Relaxed structures from a DFT study of Ge at the Σ13 (431)[-111] symmetric tilt grain boundary in bcc Mo

They can include metastable forms and reference structures, such as a clean host or a free molecule. Learned potentials proposed many of the starting structures, and made any amorphous part.

A periodic cell (GeMo159), relaxed in r2SCAN with the first 24 atoms held:
160
Lattice="10.9146 0 0 -4.5478 9.2756 0 0 0 25.2111" pbc="T T T"
Mo 1.447 1.663 0.618
Mo 4.175 1.663 0.618
Mo 6.904 1.663 0.618
Mo 9.633 1.663 0.618
Mo -2.049 4.208 0.898
Mo 0.68 4.208 0.898
Mo 3.409 4.208 0.898
Mo 6.138 4.208 0.898
Mo -2.865 6.838 1.715
Mo -0.137 6.838 1.715
Mo 2.592 6.838 1.715
Mo 5.321 6.838 1.715
Mo -0.591 2.2 23.496
Mo 2.138 2.2 23.496
Mo 4.866 2.2 23.496
Mo 7.595 2.2 23.496
Mo -4.323 8.845 24.313
Mo -1.594 8.845 24.313
Mo 1.135 8.845 24.313
Mo 3.864 8.845 24.313
Mo -0.827 6.301 24.593
Mo 1.902 6.301 24.593
Mo 4.63 6.301 24.593
Mo 7.359 6.301 24.593
Mo -3.895 9.245 2.329
Mo -1.169 9.246 2.334
Mo 1.559 9.245 2.334
Mo 4.289 9.246 2.336
Mo -0.27 2.52 2.945
Mo 2.459 2.519 2.945
Mo 5.187 2.521 2.945
Mo 7.916 2.52 2.944
Mo -1.126 4.978 3.458
Mo 1.602 4.978 3.459
Mo 4.331 4.979 3.457
Mo 7.061 4.978 3.459
Mo -2.059 7.483 4.163
Mo 0.669 7.483 4.163
Mo 3.397 7.481 4.161
Mo 6.129 7.482 4.159
Mo 1.574 0.714 4.782
Mo 4.303 0.713 4.782
Mo 7.027 0.716 4.781
Mo 9.759 0.709 4.774
Mo 0.652 3.216 5.382
Mo 3.381 3.214 5.383
Mo 6.107 3.214 5.381
Mo 8.838 3.214 5.384
Mo -0.23 5.704 5.974
Mo 2.499 5.704 5.975
Mo 5.228 5.701 5.974
Mo 7.958 5.702 5.974
Mo -3.891 8.214 6.643
Mo -1.167 8.216 6.644
Mo 1.562 8.214 6.644
Mo 4.296 8.221 6.636
Mo -0.227 1.425 7.232
Mo 2.502 1.429 7.242
Mo 7.956 1.427 7.234
Mo 5.215 1.432 7.258
Mo -1.148 3.929 7.837
Mo 1.581 3.931 7.834
Mo 4.309 3.932 7.835
Mo 7.033 3.931 7.84
Mo 3.398 6.44 8.442
Mo 6.12 6.432 8.449
Mo -2.055 6.426 8.46
Mo 0.663 6.44 8.451
Mo -2.998 8.93 9.155
Mo -0.267 8.94 9.164
Mo 2.461 8.937 9.155
Mo 5.191 8.937 9.152
Mo 0.678 2.115 9.652
Mo 3.384 2.134 9.726
Mo 6.149 2.122 9.675
Mo 8.869 2.114 9.663
Mo -0.217 4.653 10.29
Mo 2.523 4.699 10.253
Mo 5.239 4.673 10.284
Mo 7.963 4.674 10.281
Mo -1.247 7.077 10.889
Mo 1.481 7.074 10.898
Mo 4.214 7.082 10.894
Mo 6.935 7.077 10.893
Mo 2.477 0.398 11.743
Mo 5.215 0.426 11.715
Mo 7.92 0.41 11.709
Mo 10.663 0.43 11.717
Mo -1.032 2.96 11.979
Ge 1.707 2.997 11.951
Mo 4.446 2.994 11.997
Mo 7.17 2.963 11.993
Mo -3.271 7.597 13.226
Mo -0.538 7.592 13.217
Mo 2.193 7.611 13.225
Mo 4.924 7.61 13.225
Mo 2.978 5.077 13.44
Mo 0.247 5.032 13.451
Mo 5.702 5.063 13.515
Mo 8.407 5.052 13.504
Mo 1.048 2.415 14.299
Mo 3.781 2.422 14.316
Mo 6.496 2.423 14.321
Mo 9.233 2.426 14.319
Mo 2.068 0.022 14.928
Mo 4.797 0.008 14.929
Mo 7.529 0.023 14.937
Mo 10.259 0.016 14.942
Mo -1.55 6.735 15.533
Mo 1.174 6.733 15.534
Mo 3.899 6.742 15.545
Mo 6.631 6.753 15.55
Mo -0.693 4.277 16.043
Mo 2.026 4.274 16.039
Mo 4.757 4.29 16.053
Mo 7.489 4.287 16.062
Mo 0.232 1.78 16.765
Mo 2.956 1.784 16.758
Mo 5.679 1.784 16.756
Mo 8.416 1.786 16.761
Mo -3.402 8.554 17.381
Mo -0.675 8.554 17.372
Mo 2.054 8.554 17.376
Mo 4.781 8.56 17.381
Mo -2.478 6.05 17.975
Mo 0.249 6.048 17.971
Mo 2.974 6.05 17.974
Mo 5.701 6.053 17.977
Mo -1.602 3.567 18.57
Mo 1.126 3.565 18.565
Mo 3.853 3.565 18.567
Mo 6.581 3.566 18.569
Mo 2.06 1.054 19.239
Mo 4.787 1.053 19.239
Mo 7.514 1.056 19.241
Mo 10.243 1.055 19.242
Mo -1.607 7.843 19.831
Mo 1.119 7.844 19.83
Mo 3.847 7.842 19.832
Mo 6.577 7.843 19.831
Mo -0.687 5.34 20.432
Mo 2.041 5.341 20.432
Mo 4.769 5.342 20.434
Mo 7.499 5.342 20.433
Mo 0.227 2.839 21.049
Mo 2.955 2.84 21.048
Mo 5.684 2.84 21.049
Mo 8.413 2.84 21.049
Mo 1.157 0.336 21.754
Mo 3.885 0.336 21.754
Mo 6.613 0.335 21.754
Mo 9.343 0.337 21.753
Mo -2.535 7.153 22.266
Mo 0.193 7.153 22.266
Mo 2.921 7.154 22.266
Mo 5.65 7.153 22.266
Mo -1.616 4.605 22.88
Mo 1.114 4.605 22.88
Mo 3.841 4.605 22.88
Mo 6.571 4.605 22.881

A periodic cell (GeMo159), relaxed in r2SCAN with the first 24 atoms held:
160
Lattice="10.9146 0 0 -4.5478 9.2756 0 0 0 25.2111" pbc="T T T"
Mo 1.447 1.663 0.618
Mo 4.175 1.663 0.618
Mo 6.904 1.663 0.618
Mo 9.633 1.663 0.618
Mo -2.049 4.208 0.898
Mo 0.68 4.208 0.898
Mo 3.409 4.208 0.898
Mo 6.138 4.208 0.898
Mo -2.865 6.838 1.715
Mo -0.137 6.838 1.715
Mo 2.592 6.838 1.715
Mo 5.321 6.838 1.715
Mo -0.591 2.2 23.496
Mo 2.138 2.2 23.496
Mo 4.866 2.2 23.496
Mo 7.595 2.2 23.496
Mo -4.323 8.845 24.313
Mo -1.594 8.845 24.313
Mo 1.135 8.845 24.313
Mo 3.864 8.845 24.313
Mo -0.827 6.301 24.593
Mo 1.902 6.301 24.593
Mo 4.63 6.301 24.593
Mo 7.359 6.301 24.593
Mo -3.89 9.249 2.333
Mo -1.162 9.25 2.332
Mo 1.565 9.251 2.332
Mo 4.295 9.251 2.332
Mo -0.259 2.529 2.942
Mo 2.468 2.529 2.945
Mo 5.196 2.53 2.945
Mo 7.924 2.528 2.942
Mo -1.116 4.985 3.456
Mo 1.613 4.989 3.462
Mo 4.341 4.988 3.461
Mo 7.069 4.99 3.459
Mo -2.048 7.497 4.166
Mo 0.679 7.494 4.159
Mo 3.41 7.495 4.16
Mo 6.139 7.493 4.16
Mo 1.589 0.728 4.779
Mo 4.318 0.728 4.78
Mo 7.046 0.731 4.78
Mo 9.775 0.73 4.78
Mo 0.672 3.231 5.386
Mo 3.396 3.232 5.385
Mo 6.126 3.231 5.385
Mo 8.856 3.238 5.378
Mo -0.212 5.72 5.963
Mo 2.518 5.72 5.967
Mo 5.239 5.723 5.981
Mo 7.974 5.722 5.97
Mo -3.874 8.242 6.642
Mo -1.148 8.242 6.636
Mo 1.588 8.244 6.625
Mo 4.32 8.242 6.627
Mo -0.202 1.458 7.237
Mo 5.248 1.457 7.24
Mo 7.985 1.456 7.239
Mo 2.537 1.445 7.254
Mo -1.122 3.958 7.846
Mo 1.612 3.955 7.848
Mo 4.334 3.95 7.845
Mo 7.061 3.952 7.839
Mo -2.051 6.464 8.436
Mo 0.673 6.454 8.391
Mo 3.413 6.478 8.444
Mo 6.143 6.467 8.444
Mo 2.524 9.005 9.13
Mo -0.208 8.948 9.186
Mo -2.973 8.979 9.157
Mo 5.229 8.985 9.159
Mo 3.456 2.149 9.685
Mo 0.733 2.16 9.681
Mo 6.194 2.151 9.68
Mo 8.935 2.175 9.677
Mo -0.166 4.747 10.307
Mo 2.549 4.725 10.3
Mo 5.263 4.705 10.281
Mo 7.989 4.707 10.274
Ge 1.404 7.184 10.763
Mo -1.299 7.12 10.867
Mo 4.18 7.124 10.856
Mo 6.925 7.118 10.875
Mo 2.517 0.46 11.749
Mo -0.188 0.469 11.753
Mo 5.298 0.469 11.777
Mo 8.011 0.503 11.78
Mo -0.986 3.009 11.993
Mo 1.748 3.013 12.002
Mo 4.472 2.995 12.001
Mo 7.199 3.015 11.994
Mo 2.152 7.447 13.173
Mo -0.586 7.522 13.209
Mo 4.866 7.54 13.196
Mo -3.302 7.556 13.217
Mo 8.373 5.015 13.549
Mo 0.173 4.977 13.602
Mo 2.934 4.966 13.601
Mo 5.658 5.013 13.556
Mo 1.022 2.375 14.314
Mo 3.757 2.378 14.32
Mo 6.48 2.374 14.305
Mo 9.203 2.37 14.308
Mo -2.507 9.25 14.917
Mo 0.213 9.239 14.897
Mo 2.922 9.219 14.868
Mo 5.662 9.248 14.907
Mo 1.143 6.712 15.54
Mo -1.593 6.719 15.556
Mo 3.865 6.713 15.55
Mo 6.59 6.717 15.553
Mo -0.723 4.248 16.071
Mo 2.007 4.243 16.09
Mo 4.743 4.245 16.08
Mo 7.464 4.249 16.069
Mo 0.2 1.743 16.76
Mo 2.933 1.743 16.76
Mo 5.666 1.739 16.753
Mo 8.384 1.747 16.753
Mo -3.436 8.529 17.375
Mo -0.702 8.524 17.375
Mo 2.025 8.525 17.364
Mo 4.746 8.532 17.366
Mo -2.507 6.024 17.983
Mo 0.221 6.025 17.985
Mo 2.95 6.026 17.983
Mo 5.679 6.027 17.984
Mo -1.625 3.536 18.575
Mo 1.104 3.538 18.578
Mo 3.837 3.536 18.578
Mo 6.564 3.537 18.576
Mo 2.041 1.032 19.243
Mo 4.77 1.031 19.24
Mo 7.497 1.031 19.239
Mo 10.223 1.032 19.24
Mo -1.627 7.826 19.832
Mo 1.103 7.827 19.832
Mo 3.83 7.827 19.832
Mo 6.557 7.827 19.831
Mo -0.703 5.326 20.437
Mo 2.027 5.325 20.437
Mo 4.755 5.325 20.436
Mo 7.484 5.326 20.436
Mo 8.403 2.825 21.049
Mo 0.216 2.825 21.05
Mo 2.946 2.825 21.052
Mo 5.675 2.825 21.051
Mo 1.145 0.325 21.756
Mo 3.875 0.325 21.757
Mo 6.603 0.325 21.755
Mo 9.331 0.325 21.756
Mo -2.545 7.145 22.266
Mo 0.184 7.144 22.266
Mo 2.912 7.144 22.266
Mo 5.641 7.145 22.267
Mo -1.621 4.6 22.883
Mo 1.108 4.6 22.882
Mo 3.837 4.6 22.882
Mo 6.566 4.599 22.88

A periodic cell (GeMo159), relaxed in r2SCAN with the first 24 atoms held:
160
Lattice="10.9146 0 0 -4.5478 9.2756 0 0 0 25.2111" pbc="T T T"
Mo 1.447 1.663 0.618
Mo 4.175 1.663 0.618
Mo 6.904 1.663 0.618
Mo 9.633 1.663 0.618
Mo -2.049 4.208 0.898
Mo 0.68 4.208 0.898
Mo 3.409 4.208 0.898
Mo 6.138 4.208 0.898
Mo -2.865 6.838 1.715
Mo -0.137 6.838 1.715
Mo 2.592 6.838 1.715
Mo 5.321 6.838 1.715
Mo -0.591 2.2 23.496
Mo 2.138 2.2 23.496
Mo 4.866 2.2 23.496
Mo 7.595 2.2 23.496
Mo -4.323 8.845 24.313
Mo -1.594 8.845 24.313
Mo 1.135 8.845 24.313
Mo 3.864 8.845 24.313
Mo -0.827 6.301 24.593
Mo 1.902 6.301 24.593
Mo 4.63 6.301 24.593
Mo 7.359 6.301 24.593
Mo -3.89 9.243 2.328
Mo -1.163 9.245 2.331
Mo 1.565 9.245 2.332
Mo 4.292 9.244 2.33
Mo -0.265 2.516 2.94
Mo 2.466 2.52 2.947
Mo 5.197 2.52 2.943
Mo 7.921 2.523 2.943
Mo -1.117 4.977 3.458
Mo 1.609 4.979 3.458
Mo 4.339 4.978 3.456
Mo 7.068 4.979 3.458
Mo -2.049 7.484 4.162
Mo 0.677 7.485 4.162
Mo 3.409 7.485 4.161
Mo 6.135 7.483 4.16
Mo 1.589 0.713 4.779
Mo 4.316 0.713 4.778
Mo 7.045 0.712 4.781
Mo 9.776 0.72 4.774
Mo 0.668 3.219 5.378
Mo 3.395 3.215 5.373
Mo 6.115 3.217 5.389
Mo 8.854 3.217 5.376
Mo -0.214 5.706 5.967
Mo 2.514 5.706 5.957
Mo 5.244 5.702 5.97
Mo 7.973 5.706 5.97
Mo -3.879 8.216 6.64
Mo 1.577 8.222 6.642
Mo 4.312 8.217 6.639
Mo -1.14 8.213 6.651
Mo -0.215 1.424 7.229
Mo 2.518 1.421 7.228
Mo 5.248 1.43 7.239
Mo 7.976 1.423 7.236
Mo -1.136 3.927 7.831
Mo 1.589 3.926 7.817
Mo 7.071 3.93 7.825
Mo 4.307 3.935 7.852
Mo -2.038 6.443 8.448
Mo 0.694 6.422 8.447
Mo 6.154 6.441 8.438
Mo 3.417 6.453 8.408
Mo -2.979 8.943 9.157
Mo 2.474 8.946 9.17
Mo 5.211 8.944 9.169
Mo -0.248 8.957 9.162
Mo 0.718 2.121 9.654
Mo 3.435 2.11 9.665
Mo 6.182 2.127 9.671
Mo 8.903 2.123 9.668
Mo 5.318 4.678 10.239
Mo -0.172 4.683 10.264
Ge 2.616 4.728 10.268
Mo 8.008 4.68 10.268
Mo 4.194 7.04 10.881
Mo -1.243 7.093 10.886
Mo 1.472 7.1 10.888
Mo 6.953 7.086 10.892
Mo 7.952 0.436 11.735
Mo 10.678 0.432 11.731
Mo 2.491 0.474 11.763
Mo 5.232 0.465 11.753
Mo -0.99 2.994 11.977
Mo 1.727 3.004 11.982
Mo 4.433 3.041 11.965
Mo 7.19 2.992 11.985
Mo -3.293 7.593 13.227
Mo -0.57 7.585 13.224
Mo 2.155 7.585 13.224
Mo 4.891 7.596 13.219
Mo 8.377 5.043 13.523
Mo 5.663 5.058 13.521
Mo 0.181 5.036 13.552
Mo 2.928 5.038 13.594
Mo 1.02 2.403 14.28
Mo 3.757 2.424 14.302
Mo 6.469 2.419 14.299
Mo 9.212 2.417 14.309
Mo 2.043 0.017 14.933
Mo 4.769 0.015 14.927
Mo 7.497 0.013 14.926
Mo 10.226 0.013 14.933
Mo -1.585 6.747 15.557
Mo 3.873 6.742 15.551
Mo 6.602 6.745 15.552
Mo 1.14 6.75 15.56
Mo -0.718 4.276 16.059
Mo 2.007 4.28 16.059
Mo 4.745 4.279 16.07
Mo 7.464 4.28 16.059
Mo 0.206 1.778 16.767
Mo 2.932 1.782 16.752
Mo 5.665 1.779 16.758
Mo 8.39 1.78 16.758
Mo -3.427 8.555 17.382
Mo -0.698 8.557 17.382
Mo 2.032 8.556 17.379
Mo 4.758 8.555 17.38
Mo -2.5 6.05 17.981
Mo 0.227 6.051 17.984
Mo 2.955 6.05 17.985
Mo 5.684 6.05 17.983
Mo -1.622 3.564 18.574
Mo 1.11 3.564 18.576
Mo 3.837 3.563 18.572
Mo 6.568 3.563 18.575
Mo 2.046 1.053 19.245
Mo 4.772 1.055 19.24
Mo 7.501 1.054 19.242
Mo 10.23 1.055 19.24
Mo -1.622 7.844 19.836
Mo 1.106 7.844 19.836
Mo 3.836 7.845 19.835
Mo 6.563 7.843 19.834
Mo -0.7 5.341 20.437
Mo 2.029 5.341 20.437
Mo 4.758 5.34 20.436
Mo 7.487 5.341 20.437
Mo 0.218 2.838 21.049
Mo 8.405 2.839 21.049
Mo 2.947 2.838 21.052
Mo 5.676 2.839 21.051
Mo 1.148 0.336 21.754
Mo 3.877 0.335 21.758
Mo 6.605 0.335 21.757
Mo 9.334 0.335 21.757
Mo -2.543 7.153 22.268
Mo 0.186 7.152 22.267
Mo 2.915 7.152 22.268
Mo 5.644 7.153 22.268
Mo -1.62 4.604 22.882
Mo 1.108 4.604 22.882
Mo 3.838 4.605 22.882
Mo 6.566 4.605 22.881

A periodic cell (GeMo159), relaxed in r2SCAN with the first 24 atoms held:
160
Lattice="10.9146 0 0 -4.5478 9.2756 0 0 0 25.2111" pbc="T T T"
Mo 1.447 1.663 0.618
Mo 4.175 1.663 0.618
Mo 6.904 1.663 0.618
Mo 9.633 1.663 0.618
Mo -2.049 4.208 0.898
Mo 0.68 4.208 0.898
Mo 3.409 4.208 0.898
Mo 6.138 4.208 0.898
Mo -2.865 6.838 1.715
Mo -0.137 6.838 1.715
Mo 2.592 6.838 1.715
Mo 5.321 6.838 1.715
Mo -0.591 2.2 23.496
Mo 2.138 2.2 23.496
Mo 4.866 2.2 23.496
Mo 7.595 2.2 23.496
Mo -4.323 8.845 24.313
Mo -1.594 8.845 24.313
Mo 1.135 8.845 24.313
Mo 3.864 8.845 24.313
Mo -0.827 6.301 24.593
Mo 1.902 6.301 24.593
Mo 4.63 6.301 24.593
Mo 7.359 6.301 24.593
Mo -3.893 9.237 2.327
Mo -1.164 9.237 2.328
Mo 1.564 9.238 2.328
Mo 4.292 9.238 2.327
Mo -0.269 2.507 2.943
Mo 2.46 2.508 2.943
Mo 5.189 2.508 2.943
Mo 7.918 2.506 2.945
Mo -1.125 4.963 3.455
Mo 1.603 4.964 3.455
Mo 4.33 4.963 3.454
Mo 7.061 4.963 3.453
Mo -2.057 7.464 4.162
Mo 0.676 7.462 4.159
Mo 3.399 7.465 4.159
Mo 6.129 7.459 4.155
Mo 1.576 0.688 4.773
Mo 4.307 0.689 4.773
Mo 7.035 0.689 4.774
Mo 9.766 0.688 4.776
Mo 0.655 3.19 5.377
Mo 3.381 3.19 5.379
Mo 6.108 3.19 5.379
Mo 8.839 3.19 5.379
Mo -0.225 5.67 5.97
Mo 2.501 5.671 5.976
Mo 5.23 5.676 5.966
Mo 7.959 5.669 5.971
Mo -3.89 8.18 6.635
Mo -1.157 8.176 6.625
Mo 1.563 8.181 6.641
Mo 4.297 8.179 6.635
Mo -0.226 1.392 7.226
Mo 2.504 1.392 7.222
Mo 5.233 1.392 7.229
Mo 7.963 1.391 7.228
Mo -1.137 3.88 7.847
Mo 1.578 3.893 7.841
Mo 4.307 3.892 7.838
Mo 7.031 3.888 7.835
Mo -2.063 6.376 8.436
Mo 6.114 6.381 8.447
Mo 0.669 6.391 8.452
Mo 3.396 6.385 8.453
Mo -3 8.864 9.091
Mo -0.274 8.897 9.143
Mo 2.48 8.895 9.137
Mo 5.189 8.887 9.144
Mo 0.714 2.053 9.677
Mo 3.424 2.089 9.65
Mo 6.161 2.081 9.659
Mo 8.885 2.081 9.663
Mo -0.22 4.632 10.304
Mo 2.494 4.626 10.309
Mo 5.232 4.627 10.305
Mo 7.966 4.615 10.28
Mo -1.26 7.017 10.864
Mo 1.491 7.044 10.891
Mo 4.201 7.031 10.904
Mo 6.933 7.014 10.89
Ge 2.509 0.334 11.637
Mo 5.258 0.394 11.647
Mo 7.952 0.398 11.676
Mo 10.661 0.355 11.667
Mo -1.002 2.916 11.998
Mo 1.729 2.934 12.018
Mo 4.449 2.914 11.999
Mo 7.18 2.938 11.999
Mo -3.278 7.633 13.211
Mo 2.182 7.642 13.223
Mo 4.906 7.626 13.225
Mo -0.572 7.717 13.189
Mo -2.491 5.113 13.457
Mo 0.22 5.123 13.455
Mo 2.948 5.083 13.472
Mo 5.673 5.088 13.472
Mo 6.503 2.473 14.341
Mo 9.22 2.482 14.338
Mo 1.033 2.509 14.362
Mo 3.774 2.498 14.364
Mo 7.531 0.06 14.939
Mo 10.256 0.072 14.937
Mo 2.065 0.076 14.95
Mo 4.805 0.073 14.951
Mo -1.555 6.794 15.529
Mo 1.159 6.793 15.527
Mo 3.901 6.787 15.545
Mo 6.63 6.782 15.53
Mo -0.713 4.342 16.06
Mo 2.016 4.344 16.066
Mo 4.75 4.332 16.059
Mo 7.482 4.336 16.058
Mo 0.22 1.83 16.779
Mo 2.953 1.827 16.782
Mo 5.689 1.823 16.781
Mo 8.413 1.822 16.774
Mo -3.402 8.597 17.36
Mo -0.678 8.593 17.381
Mo 2.051 8.591 17.38
Mo 4.783 8.59 17.377
Mo -2.486 6.093 17.976
Mo 0.24 6.093 17.978
Mo 2.969 6.092 17.977
Mo 5.704 6.091 17.982
Mo -1.608 3.604 18.575
Mo 1.119 3.604 18.577
Mo 3.85 3.601 18.575
Mo 6.582 3.602 18.575
Mo 2.056 1.084 19.246
Mo 4.787 1.083 19.247
Mo 7.516 1.082 19.247
Mo 10.243 1.081 19.245
Mo -1.615 7.869 19.831
Mo 1.117 7.869 19.834
Mo 3.846 7.869 19.833
Mo 6.574 7.869 19.836
Mo -0.692 5.366 20.436
Mo 2.038 5.364 20.436
Mo 4.767 5.364 20.435
Mo 7.496 5.365 20.437
Mo 0.223 2.859 21.054
Mo 2.953 2.859 21.054
Mo 5.681 2.858 21.053
Mo 8.411 2.858 21.052
Mo 3.884 0.349 21.755
Mo 6.613 0.349 21.755
Mo 9.341 0.35 21.755
Mo 1.155 0.35 21.755
Mo -2.536 7.166 22.269
Mo 0.192 7.166 22.268
Mo 2.921 7.165 22.268
Mo 5.649 7.166 22.267
Mo -1.619 4.612 22.884
Mo 1.11 4.612 22.881
Mo 3.84 4.613 22.882
Mo 6.568 4.612 22.881

A periodic cell (GeMo160), relaxed in r2SCAN with the first 24 atoms held:
161
Lattice="10.9146 0 0 -4.5478 9.2756 0 0 0 25.2111" pbc="T T T"
Mo 1.447 1.663 0.618
Mo 4.175 1.663 0.618
Mo 6.904 1.663 0.618
Mo 9.633 1.663 0.618
Mo -2.049 4.208 0.898
Mo 0.68 4.208 0.898
Mo 3.409 4.208 0.898
Mo 6.138 4.208 0.898
Mo -2.865 6.838 1.715
Mo -0.137 6.838 1.715
Mo 2.592 6.838 1.715
Mo 5.321 6.838 1.715
Mo -0.591 2.2 23.496
Mo 2.138 2.2 23.496
Mo 4.866 2.2 23.496
Mo 7.595 2.2 23.496
Mo -4.323 8.845 24.313
Mo -1.594 8.845 24.313
Mo 1.135 8.845 24.313
Mo 3.864 8.845 24.313
Mo -0.827 6.301 24.593
Mo 1.902 6.301 24.593
Mo 4.63 6.301 24.593
Mo 7.359 6.301 24.593
Mo -3.896 9.231 2.311
Mo -1.166 9.23 2.312
Mo 1.563 9.229 2.312
Mo 4.289 9.231 2.313
Mo -0.279 2.498 2.928
Mo 2.451 2.498 2.928
Mo 5.182 2.496 2.928
Mo 7.909 2.497 2.929
Mo 4.319 4.95 3.439
Mo -1.136 4.952 3.439
Mo 1.592 4.951 3.439
Mo 7.048 4.951 3.438
Mo -2.064 7.445 4.136
Mo 0.669 7.445 4.136
Mo 3.392 7.446 4.142
Mo 6.119 7.444 4.137
Mo 1.563 0.673 4.741
Mo 4.295 0.669 4.743
Mo 7.022 0.671 4.748
Mo 9.745 0.672 4.742
Mo 3.366 3.172 5.349
Mo 0.634 3.172 5.35
Mo 6.094 3.17 5.353
Mo 8.819 3.173 5.35
Mo -0.243 5.647 5.945
Mo 2.481 5.647 5.949
Mo 5.203 5.642 5.946
Mo 7.938 5.64 5.943
Mo -3.923 8.139 6.574
Mo -1.168 8.14 6.579
Mo 1.558 8.145 6.595
Mo 4.273 8.146 6.601
Mo -0.263 1.371 7.178
Mo 2.478 1.361 7.167
Mo 5.217 1.359 7.187
Mo 7.94 1.36 7.195
Mo -1.18 3.858 7.806
Mo 1.554 3.863 7.805
Mo 4.277 3.862 7.808
Mo 7.002 3.859 7.809
Mo -2.087 6.326 8.411
Mo 0.651 6.343 8.43
Mo 3.37 6.349 8.435
Mo 6.086 6.336 8.425
Mo -3.066 8.791 8.938
Mo -0.253 8.829 9.037
Mo 2.46 8.847 9.09
Mo 5.152 8.842 9.1
Mo 6.13 2.047 9.618
Mo 0.648 2.055 9.595
Mo 3.399 2.055 9.575
Mo 8.845 2.055 9.629
Mo -0.228 4.564 10.284
Mo 2.48 4.568 10.305
Mo 5.202 4.58 10.285
Mo 7.933 4.569 10.282
Mo -1.253 6.924 10.861
Mo 6.898 6.946 10.899
Mo 1.471 6.983 10.886
Mo 4.185 6.991 10.902
Mo 2.303 0.108 11.14
Mo 5.233 0.299 11.5
Mo 7.906 0.348 11.623
Mo 10.589 0.317 11.558
Mo -1.007 2.887 11.996
Mo 1.71 2.853 12.006
Mo 4.457 2.856 11.978
Mo 7.154 2.887 11.999
Ge 3.173 0.886 13.173
Mo -3.257 7.734 13.215
Mo -0.56 7.675 13.204
Mo 2.192 7.665 13.218
Mo 4.942 7.663 13.218
Mo -2.485 5.15 13.429
Mo 0.247 5.128 13.448
Mo 5.724 5.143 13.429
Mo 2.973 5.135 13.473
Mo 1.046 2.517 14.402
Mo 6.534 2.546 14.39
Mo 9.251 2.512 14.363
Mo 3.864 2.741 14.551
Mo 4.87 0.098 15.035
Mo 7.551 0.096 14.953
Mo 10.265 0.091 14.974
Mo 2.044 0.058 15.196
Mo 1.177 6.813 15.541
Mo -1.538 6.797 15.557
Mo 3.91 6.829 15.552
Mo 6.647 6.815 15.552
Mo -0.698 4.363 16.073
Mo 2.006 4.389 16.102
Mo 7.5 4.368 16.075
Mo 4.795 4.425 16.155
Mo 0.227 1.863 16.829
Mo 5.717 1.866 16.835
Mo 8.428 1.853 16.801
Mo 2.972 1.872 16.891
Mo -0.633 8.611 17.432
Mo 2.078 8.616 17.411
Mo 4.791 8.619 17.402
Mo -3.409 8.602 17.458
Mo -2.47 6.112 18.006
Mo 0.253 6.121 18.003
Mo 2.974 6.127 18.005
Mo 5.716 6.121 18.01
Mo -1.599 3.628 18.598
Mo 1.123 3.634 18.608
Mo 3.862 3.64 18.622
Mo 6.601 3.626 18.61
Mo 2.068 1.102 19.287
Mo 4.806 1.101 19.281
Mo 7.529 1.102 19.273
Mo 10.247 1.106 19.272
Mo -1.597 7.881 19.865
Mo 1.132 7.885 19.866
Mo 3.856 7.888 19.859
Mo 6.58 7.884 19.864
Mo -0.683 5.381 20.46
Mo 2.043 5.383 20.46
Mo 4.772 5.381 20.462
Mo 7.505 5.379 20.461
Mo 0.228 2.873 21.071
Mo 2.958 2.872 21.078
Mo 5.689 2.872 21.075
Mo 8.417 2.871 21.073
Mo 1.159 0.358 21.772
Mo 3.891 0.356 21.773
Mo 6.619 0.357 21.771
Mo 9.344 0.357 21.771
Mo -2.533 7.171 22.285
Mo 0.197 7.172 22.286
Mo 2.925 7.172 22.283
Mo 5.653 7.173 22.284
Mo -1.616 4.614 22.896
Mo 1.111 4.614 22.895
Mo 3.841 4.615 22.895
Mo 6.571 4.614 22.895
